Relaxed structures from a DFT study of an O vacancy near the interface of SiO2 on GaN(1-100)

They can include metastable forms and reference structures, such as a clean host or a free molecule. Learned potentials proposed many of the starting structures, and made any amorphous part.

A periodic cell (Ga80H4N80O69Si35, charge +2), relaxed in HSE06:
268
Lattice="12.7344 0 0 0 10.3688 0 -0.7418 0.9081 25.2844" pbc="T T T"
N 10.887 4.705 0.473
N 4.563 4.864 0.594
Ga 1.358 8.16 0.587
N 4.66 10.108 0.601
N 1.258 10.185 0.573
Ga 4.479 2.915 0.693
N 7.701 4.584 0.685
N 1.38 4.848 0.696
Ga 10.944 7.878 0.725
Ga 7.766 7.985 0.679
Ga 4.566 8.12 0.676
N 10.842 9.837 0.725
Ga 1.372 2.924 0.769
Ga 7.609 2.691 0.91
Ga 10.923 2.863 0.874
N 7.728 9.953 0.893
Ga 2.942 0.362 1.517
Ga 12.502 5.498 1.533
N 9.325 2.123 1.596
Ga 6.139 5.438 1.633
Ga 9.301 5.358 1.573
Ga 2.972 5.578 1.573
N 9.328 7.29 1.635
N 6.158 7.394 1.605
N 12.577 7.431 1.635
N 2.936 7.537 1.596
Ga 9.341 0.169 1.742
Ga 12.454 0.25 1.668
N 12.486 2.221 1.663
N 2.947 2.291 1.659
Ga 6.132 0.267 1.83
N 6.002 2.217 1.789
N 9.332 4.761 3.412
N 12.497 4.822 3.375
N 2.962 4.859 3.394
N 2.953 10.044 3.366
Ga 9.318 2.821 3.519
Ga 2.958 2.896 3.494
Ga 12.504 2.873 3.514
N 6.135 4.825 3.46
Ga 6.145 7.999 3.488
Ga 9.335 7.975 3.491
Ga 12.532 8.028 3.482
Ga 2.944 8.085 3.455
N 9.334 9.94 3.533
N 12.502 9.988 3.465
Ga 6.091 2.878 3.581
N 6.123 9.952 3.566
Ga 10.931 0.236 4.438
Ga 1.376 0.279 4.371
Ga 4.503 0.271 4.417
N 1.362 2.236 4.381
N 4.509 2.226 4.44
N 7.725 2.192 4.394
N 10.911 2.196 4.392
Ga 7.743 5.428 4.392
Ga 10.927 5.432 4.371
Ga 1.365 5.468 4.355
Ga 4.529 5.473 4.393
N 1.381 7.418 4.398
N 4.529 7.418 4.378
N 7.74 7.373 4.396
N 10.94 7.379 4.39
Ga 7.735 0.231 4.453
Ga 1.363 2.856 6.238
N 1.363 4.811 6.182
N 4.549 4.813 6.212
N 7.749 4.79 6.212
N 10.925 4.795 6.198
Ga 4.537 8.034 6.248
N 1.375 9.994 6.194
N 4.528 9.986 6.225
N 10.933 9.97 6.243
Ga 7.743 2.838 6.259
Ga 10.914 2.843 6.253
Ga 4.538 2.858 6.272
Ga 1.378 8.038 6.254
Ga 7.741 8.016 6.258
Ga 10.944 8.016 6.255
N 7.74 9.969 6.256
N 2.946 2.209 7.142
N 6.146 2.204 7.141
N 12.506 2.203 7.135
Ga 2.95 5.448 7.143
Ga 6.152 5.436 7.148
N 6.133 7.387 7.144
N 9.348 7.378 7.144
N 9.329 2.198 7.163
Ga 9.341 5.426 7.159
Ga 12.514 5.438 7.151
N -0.199 7.391 7.185
N 2.955 7.399 7.185
Ga -0.205 10.615 7.16
Ga 2.947 10.623 7.165
Ga 6.128 10.615 7.151
Ga 9.34 10.61 7.17
Ga -0.228 2.84 8.982
Ga 2.959 2.844 8.977
Ga 6.16 2.844 8.988
Ga 9.333 2.836 9.023
N -0.222 4.797 8.977
N 2.954 4.801 8.96
N 6.166 4.797 8.973
N 9.348 4.786 8.985
Ga 6.135 8.019 9.001
Ga 9.363 8.017 8.991
N -0.204 9.97 8.978
N 2.955 9.976 8.978
N 6.135 9.97 8.961
N 9.344 9.973 8.983
Ga -0.18 8.021 9.058
Ga 2.955 8.031 9.058
N 7.756 7.36 9.846
N 1.365 2.181 9.851
N 4.566 2.189 9.858
N 7.732 2.212 9.938
N 10.928 2.201 9.925
Ga 4.558 5.443 9.874
Ga 7.763 5.407 9.933
Ga 10.928 5.414 9.947
Ga 1.369 5.458 9.907
N 10.95 7.369 9.936
Ga 1.378 10.584 9.937
Ga 4.548 10.597 9.907
Ga 7.727 10.624 9.871
Ga 10.943 10.609 9.906
N 4.548 7.393 9.966
N 1.398 7.403 10.065
Ga 1.38 2.869 11.638
Ga 7.772 8.032 11.639
Ga 4.561 2.844 11.668
N 1.364 4.832 11.708
N 4.567 4.8 11.667
N 4.535 9.959 11.717
N 7.719 9.976 11.66
N 10.95 9.951 11.713
Ga 7.715 2.832 11.811
Ga 10.946 2.846 11.775
N 7.789 4.774 11.783
N 10.913 4.794 11.788
Ga 4.578 8.025 11.84
Ga 10.961 8.003 11.771
N 1.386 9.932 11.751
Ga 1.413 8.014 12.017
N 2.956 2.223 12.509
N -0.16 2.144 12.61
N 9.342 2.143 12.626
Ga 2.989 5.41 12.646
Ga 6.15 5.375 12.648
N 6.251 7.33 12.596
N 9.322 7.417 12.634
Ga 9.325 10.578 12.582
N 6.102 2.136 12.723
Ga -0.21 5.366 12.747
Ga -0.202 10.544 12.69
Ga 6.136 10.542 12.664
Ga 2.964 10.612 12.714
Ga 9.348 5.437 12.798
N -0.24 7.32 12.902
N 3.103 7.371 13.086
H 9.367 2.416 13.609
O 2.905 4.442 14.14
Si 0.059 2.76 14.242
Si 2.911 2.859 14.154
O -0.175 4.337 14.243
O 6.004 4.403 14.171
Si 6.375 7.959 14.245
Si 9.217 8.175 14.243
O 6.095 9.528 14.177
O 9.159 9.767 14.174
H 2.893 10.266 14.193
Si 5.769 2.836 14.332
O -0.228 9.609 14.258
Si 12.147 8.075 14.512
O 9.497 5.008 14.564
O 1.528 2.303 14.778
O 4.286 2.344 14.807
O 5.209 7.072 14.925
Si 3.635 7.482 14.866
O 7.831 7.59 14.874
O 10.603 7.747 14.925
O 11.708 1.914 15.078
O 6.671 2.175 15.465
O 3.691 8.9 15.693
O 2.838 6.445 15.802
O 0.156 7.397 15.766
Si 9.403 4.694 16.134
O 7.934 4.16 16.504
Si 11.399 2.277 16.613
O 10.406 3.515 16.588
Si 7.265 2.755 16.843
O 8.204 1.523 17.234
O 9.694 5.851 17.219
Si 3.934 9.105 17.296
O 10.762 1.014 17.382
O 0.03 2.679 17.363
Si 2.795 6.369 17.427
Si 0.124 7.56 17.385
O 0.467 9.116 17.644
O 2.858 10.238 17.729
O 1.262 6.536 17.912
O 3.659 7.639 17.955
O 5.345 9.561 17.981
O 6.289 3.081 18.082
O 3.408 5.014 18.057
Si 9.376 1.089 18.2
O 11.514 7.286 18.22
Si 10.148 6.526 18.596
Si 1.505 9.921 18.555
O 9.089 10.022 18.801
Si 0.473 2.431 18.89
O 0.855 0.89 19.14
O 8.926 7.476 19.056
O 1.702 3.374 19.19
Si 3.118 4.056 19.331
O 9.488 2.214 19.364
Si 5.801 2.606 19.532
O 4.226 2.91 19.548
Si 5.711 9.88 19.546
O 6.137 1.053 19.734
O 1.925 8.942 19.761
Si 8.6 8.863 19.777
O 12.021 2.834 19.901
O 10.444 5.618 19.944
O 7.003 9.009 20.048
Si 10.612 2.384 20.503
O 4.402 9.686 20.495
O 3.063 4.91 20.696
O 6.519 3.365 20.797
Si 3.045 8.904 20.903
O 9.547 8.962 21.119
O 10.777 0.96 21.225
O 8.193 5.372 21.222
O 3.514 7.415 21.206
Si 9.792 5.103 21.33
O 5.517 5.733 21.305
O 10.097 3.523 21.528
Si 6.756 4.741 21.587
Si 3.921 5.928 21.553
O -0.518 9.16 21.773
Si 10.735 9.829 21.786
O 2.23 9.487 22.18
O 10.367 5.75 22.75
Si 0.73 9.53 22.779
O 3.536 5.703 23.129
O 0.507 11.124 23.109
O 6.827 4.6 23.247
O 10.333 10.04 23.356
O 5.595 10.9 23.726
O 8.462 1.323 23.989
O 8.306 6.657 24.009
Si 9.911 6.444 24.135
O 5.674 6.826 24.108
O 0.631 8.654 24.122
Si 0.103 1.652 24.346
O 11.163 2 24.294
O 3.712 2.87 24.346
Si 6.941 5.865 24.25
Si 4.067 6.623 24.326
Si 10.002 11.225 24.337
O 0.731 3.103 24.405
O 3.508 8.102 24.438
H 7.231 8.938 24.41
Si 6.974 1.028 24.527
Si 4.613 1.595 24.541
O 10.578 7.827 24.492
O 6.216 2.486 24.759
H 0.64 6.039 24.999

A periodic cell (Ga80H4N80O69Si35, charge +2), relaxed in HSE06:
268
Lattice="12.7344 0 0 0 10.3688 0 -0.7418 0.9081 25.2844" pbc="T T T"
N 10.868 4.749 0.429
Ga 10.846 2.794 0.622
N 4.531 4.821 0.582
Ga 1.359 8.05 0.639
N 1.347 10.088 0.63
Ga 4.437 2.881 0.709
N 7.676 4.556 0.684
N 1.347 4.809 0.687
Ga 7.731 7.94 0.731
Ga 10.908 7.952 0.669
Ga 4.552 8.079 0.737
N 10.823 9.92 0.661
N 4.622 10.065 0.681
Ga 1.283 2.886 0.783
Ga 7.574 2.642 0.876
N 7.687 9.905 0.925
Ga 12.437 5.465 1.512
Ga 2.992 0.329 1.647
Ga 12.416 0.283 1.622
N 9.264 2.141 1.615
N 12.413 2.224 1.629
Ga 9.305 5.34 1.555
Ga 6.118 5.393 1.637
Ga 2.947 5.52 1.585
N 6.127 7.346 1.65
N 9.325 7.291 1.621
N 12.523 7.415 1.599
N 2.922 7.475 1.642
Ga 9.31 0.199 1.734
N 2.885 2.259 1.654
N 5.963 2.19 1.775
Ga 6.126 0.24 1.863
N 2.938 4.829 3.406
N 9.31 4.759 3.403
N 12.469 4.81 3.361
N 2.939 10.005 3.435
N 12.485 9.979 3.417
Ga 9.288 2.812 3.482
Ga 2.917 2.875 3.507
Ga 12.449 2.855 3.474
N 6.111 4.796 3.466
Ga 2.924 8.043 3.495
Ga 6.125 7.974 3.519
Ga 9.317 7.966 3.48
Ga 12.5 8.015 3.459
N 9.314 9.93 3.519
Ga 6.071 2.853 3.579
N 6.103 9.93 3.598
Ga 10.911 0.228 4.417
Ga 1.334 0.265 4.379
N 1.314 2.219 4.371
N 4.48 2.203 4.436
N 7.7 2.178 4.397
N 10.877 2.185 4.383
Ga 1.327 5.445 4.351
Ga 4.511 5.444 4.402
Ga 7.729 5.41 4.388
Ga 10.901 5.42 4.363
N 1.341 7.397 4.397
N 4.509 7.389 4.406
N 7.728 7.356 4.403
N 10.92 7.37 4.383
Ga 7.728 0.22 4.461
Ga 4.496 0.251 4.459
Ga 1.335 2.841 6.231
Ga 10.891 2.83 6.239
N 1.342 4.796 6.181
N 4.533 4.794 6.221
N 7.732 4.777 6.212
N 10.907 4.784 6.193
Ga 10.927 8.005 6.248
N 1.351 9.978 6.197
N 10.919 9.96 6.228
Ga 4.519 2.841 6.274
Ga 7.724 2.825 6.255
Ga 1.352 8.021 6.257
Ga 4.522 8.014 6.271
Ga 7.729 8.001 6.263
N 4.515 9.966 6.254
N 7.728 9.955 6.262
N 2.922 2.195 7.138
N 6.129 2.19 7.144
N 12.482 2.192 7.132
Ga 2.93 5.432 7.144
Ga 12.493 5.425 7.149
N 9.336 7.366 7.146
N 9.311 2.187 7.162
Ga 6.139 5.421 7.154
Ga 9.325 5.414 7.158
N 2.931 7.384 7.19
N 6.122 7.372 7.155
N 12.513 7.378 7.187
Ga 2.925 10.609 7.171
Ga 6.12 10.602 7.164
Ga 9.329 10.6 7.167
Ga 12.506 10.604 7.159
Ga -0.244 2.831 8.977
Ga 2.946 2.832 8.975
Ga 6.148 2.834 8.992
Ga 9.318 2.828 9.02
N -0.235 4.788 8.977
N 2.943 4.789 8.961
N 6.156 4.786 8.981
N 9.335 4.777 8.987
Ga 6.127 8.007 9.011
Ga 9.354 8.008 8.992
N -0.217 9.96 8.977
N 2.943 9.965 8.983
N 6.128 9.958 8.972
N 9.335 9.964 8.982
Ga -0.193 8.012 9.058
Ga 2.943 8.019 9.063
N 1.351 2.172 9.847
N 4.552 2.179 9.861
N 7.72 2.205 9.944
N 10.914 2.194 9.921
Ga 1.358 5.449 9.905
Ga 4.546 5.431 9.88
Ga 7.754 5.397 9.943
Ga 10.915 5.407 9.947
N 7.75 7.35 9.853
N 10.94 7.361 9.939
Ga 1.365 10.575 9.936
Ga 4.537 10.587 9.912
Ga 7.72 10.617 9.876
Ga 10.932 10.602 9.905
N 4.537 7.382 9.973
N 1.386 7.394 10.067
Ga 1.373 2.863 11.632
Ga 7.773 8.026 11.645
Ga 4.554 2.835 11.674
N 1.361 4.827 11.706
N 4.561 4.792 11.676
N 1.381 9.925 11.75
N 4.53 9.949 11.722
N 10.946 9.947 11.712
N 7.716 9.971 11.665
Ga 7.707 2.826 11.82
Ga 10.934 2.843 11.768
N 7.787 4.769 11.799
N 10.904 4.791 11.791
Ga 4.576 8.015 11.848
Ga 10.959 8 11.771
Ga 1.41 8.008 12.018
N 2.946 2.214 12.508
N -0.172 2.141 12.595
N 9.335 2.138 12.628
N 6.253 7.323 12.601
N 9.325 7.419 12.641
Ga 9.322 10.573 12.584
N 6.093 2.129 12.736
Ga -0.214 5.367 12.739
Ga 2.982 5.4 12.656
Ga 6.144 5.367 12.659
Ga -0.206 10.54 12.686
Ga 6.132 10.536 12.666
Ga 2.957 10.604 12.714
Ga 9.348 5.441 12.813
N -0.241 7.32 12.901
N 3.107 7.361 13.1
H 9.371 2.403 13.612
O 2.881 4.429 14.148
Si 0.038 2.761 14.223
Si 2.89 2.845 14.153
O -0.167 4.341 14.233
O 5.989 4.393 14.182
Si 6.388 7.957 14.247
O 6.104 9.524 14.181
O 9.166 9.769 14.178
H 2.882 10.252 14.193
Si 5.753 2.826 14.348
Si 9.229 8.177 14.251
O -0.22 9.613 14.259
Si 12.16 8.077 14.512
O 9.53 5.082 14.595
O 1.5 2.277 14.756
O 4.265 2.334 14.811
O 5.229 7.064 14.931
Si 3.657 7.478 14.877
O 7.842 7.593 14.88
O 10.618 7.761 14.936
O 11.632 1.963 15.042
O 6.645 2.17 15.494
O 3.727 8.905 15.691
O 2.887 6.439 15.836
O 0.189 7.391 15.752
Si 9.413 4.767 16.165
O 7.957 4.159 16.462
Si 11.411 2.356 16.587
O 10.46 3.628 16.638
Si 7.313 2.753 16.835
O 8.286 1.532 17.186
O 0.108 2.732 17.218
O 9.606 5.929 17.281
Si 3.98 9.137 17.29
O 10.827 1.108 17.422
Si 0.173 7.565 17.372
Si 2.848 6.395 17.462
O 0.52 9.125 17.608
O 2.91 10.284 17.703
O 1.306 6.546 17.923
O 3.675 7.693 17.972
O 5.398 9.556 17.994
O 6.411 3.067 18.128
O 3.511 5.086 18.137
Si 9.425 1.153 18.216
O 11.563 7.272 18.197
Si 1.536 9.983 18.501
Si 10.184 6.571 18.636
Si 0.515 2.505 18.757
O 9.149 10.104 18.864
O 0.862 0.96 19.038
O 1.754 3.424 19.068
O 9.081 7.587 19.227
Si 3.195 4.009 19.306
O 9.495 2.299 19.365
O 4.252 2.806 19.405
Si 5.833 2.561 19.529
Si 5.766 9.836 19.569
O 12.053 2.998 19.71
O 6.157 1.015 19.769
O 1.929 9.053 19.751
O 10.473 5.621 19.95
Si 8.698 8.981 19.899
O 7.084 9.028 20.102
Si 10.713 2.481 20.408
O 4.463 9.557 20.511
O 6.46 3.332 20.83
O 3.187 4.665 20.78
Si 3.085 8.764 20.809
O 3.468 7.219 20.879
O 11.051 1.028 21.003
O 8.217 5.283 21.237
Si 9.832 5.106 21.341
O 9.59 9.21 21.281
O 5.557 5.732 21.352
O 10.234 3.548 21.517
Si 3.943 5.849 21.514
Si 6.768 4.695 21.615
O -0.456 9.205 21.836
Si 10.878 10.039 21.823
O 2.316 9.12 22.194
O 10.366 5.82 22.737
Si 0.851 9.35 22.795
O 3.477 5.774 23.083
O 0.94 10.999 23.12
O 6.815 4.547 23.276
O 10.735 10.599 23.368
O 8.262 0.86 23.822
O 5.412 10.758 23.772
O 8.252 6.65 23.978
Si 9.866 6.516 24.109
O 5.637 6.781 24.103
O 0.632 8.558 24.167
Si 9.81 1.119 24.322
Si 6.913 5.834 24.255
Si 4.035 6.611 24.326
Si 0.65 1.43 24.415
O 10.116 2.679 24.392
O 3.574 2.765 24.383
O 0.506 2.976 24.399
O 10.422 7.983 24.371
H 7.056 8.899 24.449
O 3.491 8.088 24.489
Si 6.837 11.192 24.516
Si 4.538 1.53 24.585
O 6.137 2.352 24.735
H 0.621 6.01 24.993

A periodic cell (Ga80H4N80O69Si35, charge +1, net moment 1 μB), relaxed in HSE06:
268
Lattice="12.7344 0 0 0 10.3688 0 -0.7418 0.9081 25.2844" pbc="T T T"
N 10.88 4.726 0.424
Ga 10.871 2.758 0.609
N 4.55 4.81 0.606
Ga 1.367 8.025 0.638
N 1.411 10.046 0.636
N 7.702 4.603 0.686
N 1.367 4.768 0.692
Ga 10.907 7.945 0.663
Ga 7.715 8.001 0.69
N 10.825 9.902 0.655
Ga 1.359 2.837 0.769
Ga 4.54 2.853 0.755
Ga 4.527 8.002 0.823
N 4.542 9.964 0.787
Ga 7.697 2.688 0.905
N 7.664 9.975 0.882
Ga 9.316 5.366 1.548
Ga 12.45 5.438 1.496
Ga 12.443 0.256 1.561
N 12.469 2.199 1.599
Ga 6.152 5.401 1.641
Ga 2.955 5.469 1.604
N 9.319 7.315 1.622
N 12.526 7.391 1.599
Ga 9.306 0.211 1.721
Ga 2.961 0.291 1.727
N 2.95 2.231 1.691
N 9.359 2.156 1.705
N 6.14 7.349 1.682
N 2.894 7.413 1.686
Ga 6.115 0.253 1.808
N 6.056 2.188 1.778
Ga 12.478 2.833 3.448
N 2.953 4.806 3.435
N 9.327 4.773 3.412
N 12.483 4.792 3.359
Ga 12.508 8.006 3.447
N 12.5 9.972 3.396
Ga 9.336 2.82 3.512
Ga 2.947 2.855 3.523
N 6.131 4.787 3.476
Ga 2.922 8.015 3.521
Ga 6.138 7.986 3.525
Ga 9.325 7.968 3.47
N 9.323 9.928 3.516
N 2.939 9.975 3.502
Ga 6.114 2.838 3.576
N 6.114 9.942 3.577
Ga 7.738 0.222 4.445
Ga 10.925 0.223 4.397
Ga 1.329 0.251 4.392
N 1.333 2.206 4.381
N 4.518 2.193 4.449
N 7.737 2.181 4.422
N 10.923 2.18 4.407
Ga 1.334 5.428 4.353
Ga 4.534 5.434 4.404
Ga 7.745 5.413 4.388
Ga 10.918 5.418 4.357
N 1.335 7.379 4.418
N 4.523 7.38 4.423
N 7.74 7.359 4.415
N 10.931 7.369 4.388
Ga 4.521 0.24 4.463
Ga 1.347 2.833 6.231
Ga 10.917 2.827 6.243
N 1.35 4.788 6.193
N 4.546 4.789 6.233
N 7.745 4.779 6.222
N 10.92 4.783 6.199
Ga 10.937 8.004 6.242
N 1.352 9.97 6.216
N 10.931 9.959 6.224
Ga 4.54 2.836 6.275
Ga 7.743 2.824 6.26
Ga 1.355 8.014 6.263
Ga 4.533 8.01 6.274
Ga 7.741 8.003 6.26
N 4.531 9.961 6.268
N 7.738 9.956 6.261
N 2.938 2.191 7.142
Ga 2.94 5.427 7.143
N 6.146 2.189 7.157
N 9.332 2.187 7.172
N 12.5 2.188 7.15
Ga 6.152 5.42 7.155
Ga 9.338 5.415 7.156
Ga 12.502 5.422 7.152
N 2.939 7.38 7.2
N 6.134 7.371 7.165
N 9.347 7.367 7.152
N 12.518 7.375 7.201
Ga 2.935 10.605 7.168
Ga 6.135 10.601 7.165
Ga 9.341 10.6 7.158
Ga 12.51 10.601 7.164
Ga -0.233 2.831 8.983
Ga 2.954 2.831 8.972
Ga 6.157 2.834 8.993
Ga 9.33 2.828 9.019
N -0.228 4.788 8.988
N 2.949 4.789 8.968
N 6.163 4.787 8.988
N 9.344 4.779 8.992
Ga 6.135 8.008 9.01
Ga 9.361 8.01 8.989
N -0.213 9.96 8.987
N 2.949 9.964 8.989
N 6.137 9.959 8.979
N 9.343 9.966 8.983
Ga -0.189 8.011 9.061
Ga 2.949 8.019 9.063
N 1.361 2.173 9.855
N 4.559 2.18 9.864
N 7.731 2.206 9.947
N 10.923 2.196 9.932
Ga 1.365 5.45 9.909
Ga 4.552 5.434 9.878
Ga 7.762 5.4 9.939
N 7.758 7.353 9.858
N 10.944 7.362 9.947
Ga 1.372 10.576 9.936
Ga 4.544 10.588 9.91
Ga 7.729 10.618 9.874
Ga 10.937 10.604 9.907
Ga 10.922 5.408 9.95
N 4.543 7.384 9.978
N 1.393 7.395 10.075
Ga 1.378 2.867 11.636
Ga 7.775 8.03 11.645
Ga 4.555 2.84 11.668
N 1.364 4.83 11.714
N 4.562 4.797 11.678
N 10.947 9.95 11.718
N 4.532 9.953 11.725
N 7.721 9.974 11.668
Ga 7.713 2.829 11.814
Ga 10.939 2.845 11.773
N 7.789 4.771 11.797
N 10.906 4.793 11.798
Ga 4.578 8.019 11.848
Ga 10.959 8.002 11.773
N 1.385 9.928 11.755
Ga 1.412 8.01 12.017
N 2.951 2.221 12.514
N -0.165 2.144 12.602
N 9.338 2.141 12.633
N 6.254 7.328 12.605
N 9.325 7.42 12.645
Ga 9.325 10.577 12.588
N 6.094 2.134 12.724
Ga -0.212 5.368 12.744
Ga 2.986 5.406 12.659
Ga 6.147 5.371 12.653
Ga -0.203 10.544 12.687
Ga 6.135 10.54 12.663
Ga 2.96 10.609 12.715
Ga 9.346 5.441 12.811
N -0.24 7.322 12.904
N 3.108 7.366 13.105
H 9.368 2.41 13.617
Si 0.043 2.762 14.231
Si 2.897 2.852 14.158
O -0.171 4.341 14.24
O 2.888 4.437 14.154
O 5.989 4.399 14.178
Si 6.385 7.962 14.25
O 6.104 9.53 14.181
O 9.168 9.77 14.183
H 2.885 10.266 14.196
Si 5.759 2.83 14.332
Si 9.227 8.178 14.252
O -0.224 9.616 14.26
Si 12.158 8.08 14.511
O 9.491 5.069 14.593
O 1.509 2.287 14.767
O 4.275 2.341 14.813
O 5.225 7.073 14.938
Si 3.653 7.485 14.884
O 7.84 7.598 14.885
O 10.616 7.758 14.936
O 11.645 1.95 15.044
O 6.673 2.163 15.451
O 3.72 8.915 15.691
O 2.877 6.453 15.845
O 0.184 7.401 15.755
Si 9.382 4.751 16.163
O 7.924 4.161 16.49
Si 11.391 2.341 16.585
O 10.415 3.592 16.61
Si 7.294 2.735 16.821
O 8.275 1.521 17.164
O 0.07 2.755 17.23
O 9.615 5.91 17.268
Si 3.952 9.16 17.292
O 10.812 1.087 17.414
Si 0.146 7.59 17.373
Si 2.824 6.418 17.473
O 0.481 9.155 17.598
O 2.87 10.302 17.682
O 1.283 6.579 17.93
O 3.655 7.716 17.975
O 5.356 9.599 18.005
O 6.338 3.006 18.077
Si 9.404 1.129 18.203
O 3.476 5.107 18.152
O 11.53 7.299 18.185
Si 1.501 10.009 18.491
Si 10.163 6.57 18.628
Si 0.475 2.531 18.771
O 9.108 10.075 18.825
O 0.846 0.991 19.033
O 1.698 3.473 19.084
O 9.024 7.565 19.183
O 9.462 2.275 19.349
Si 3.153 4.027 19.32
O 4.196 2.809 19.383
Si 5.781 2.576 19.515
Si 5.719 9.855 19.588
O 12.004 2.989 19.725
O 1.889 9.078 19.736
O 6.098 1.035 19.815
O 10.478 5.634 19.94
Si 8.651 8.959 19.87
O 7.038 9.03 20.078
Si 10.664 2.454 20.416
O 4.417 9.549 20.524
O 6.419 3.423 20.751
O 3.169 4.667 20.796
Si 3.02 8.78 20.819
O 3.352 7.224 20.876
O 10.998 0.991 20.983
O 8.201 5.336 21.151
O 5.515 5.827 21.235
O 9.542 9.171 21.239
Si 9.804 5.113 21.321
O 10.167 3.543 21.493
Si 6.731 4.794 21.536
Si 3.913 5.881 21.504
O -0.531 9.124 21.807
Si 10.821 9.997 21.811
O 2.246 9.155 22.193
O 10.353 5.803 22.719
Si 0.757 9.326 22.787
O 3.491 5.792 23.081
O 0.72 10.963 23.075
O 6.753 4.691 23.165
O 10.658 10.53 23.338
O 8.225 11.06 23.828
O 5.385 11.03 23.875
O 8.269 6.651 23.969
Si 9.875 6.498 24.108
O 5.622 6.814 24.129
Si 6.908 5.872 24.245
O 0.609 8.52 24.162
Si 9.753 1.063 24.298
Si 4.032 6.608 24.35
Si 0.976 1.37 24.407
O 10.071 2.629 24.386
O 0.742 2.919 24.409
O 10.451 7.953 24.379
Si 6.837 1.142 24.524
Si 3.972 1.215 24.479
O 3.81 2.795 24.472
O 3.463 8.08 24.527
H 7.006 8.746 24.455
O 6.81 2.716 24.634
H 0.657 5.977 25.001
